Relaxed crystal structures

W6Co7 (R-3m), relaxed in r2SCAN:
{"group": "R-3m", "cell": {"a": 4.758, "c": 25.467}, "sites": [["Co", "3a", 0, 0, 0], ["Co", "18h", 0.8344, 0.1656, 0.2568], ["W", "6c", 0, 0, 0.1664], ["W", "6c", 0, 0, 0.3469], ["W", "6c", 0, 0, 0.451]]}

W6Co7 (R-3m), relaxed in PBE:
{"group": "R-3m", "cell": {"a": 4.75, "c": 25.573}, "sites": [["Co", "3a", 0, 0, 0], ["Co", "18h", 0.8336, 0.1664, 0.2565], ["W", "6c", 0, 0, 0.1658], ["W", "6c", 0, 0, 0.3466], ["W", "6c", 0, 0, 0.4502]]}

HfCo3B2 (R-3m), relaxed in r2SCAN:
{"group": "R-3m", "cell": {"a": 8.295, "c": 8.989}, "sites": [["Hf", "3a", 0, 0, 0], ["Hf", "6c", 0, 0, 0.3294], ["Co", "9d", 0.5, 0, 0.5], ["Co", "18h", 0.166, 0.834, 0.528], ["B", "18f", 0.3762, 0, 0]]}

TaCo3B2 (R-3m), relaxed in r2SCAN:
{"group": "R-3m", "cell": {"a": 8.241, "c": 8.747}, "sites": [["Ta", "3a", 0, 0, 0], ["Ta", "6c", 0, 0, 0.332], ["Co", "9d", 0.5, 0, 0.5], ["Co", "18h", 0.166, 0.834, 0.534], ["B", "18f", 0.3835, 0, 0]]}

WCo3B2 (R-3m), relaxed in r2SCAN:
{"group": "R-3m", "cell": {"a": 8.218, "c": 8.618}, "sites": [["W", "3a", 0, 0, 0], ["W", "6c", 0, 0, 0.3248], ["Co", "9d", 0.5, 0, 0.5], ["Co", "18h", 0.165, 0.835, 0.5389], ["B", "18f", 0.3875, 0, 0]]}

CoB (R-3m), relaxed in r2SCAN:
{"group": "R-3m", "cell": {"a": 2.952, "c": 13.192}, "sites": [["Co", "6c", 0, 0, 0.0914], ["B", "6c", 0, 0, 0.328]]}
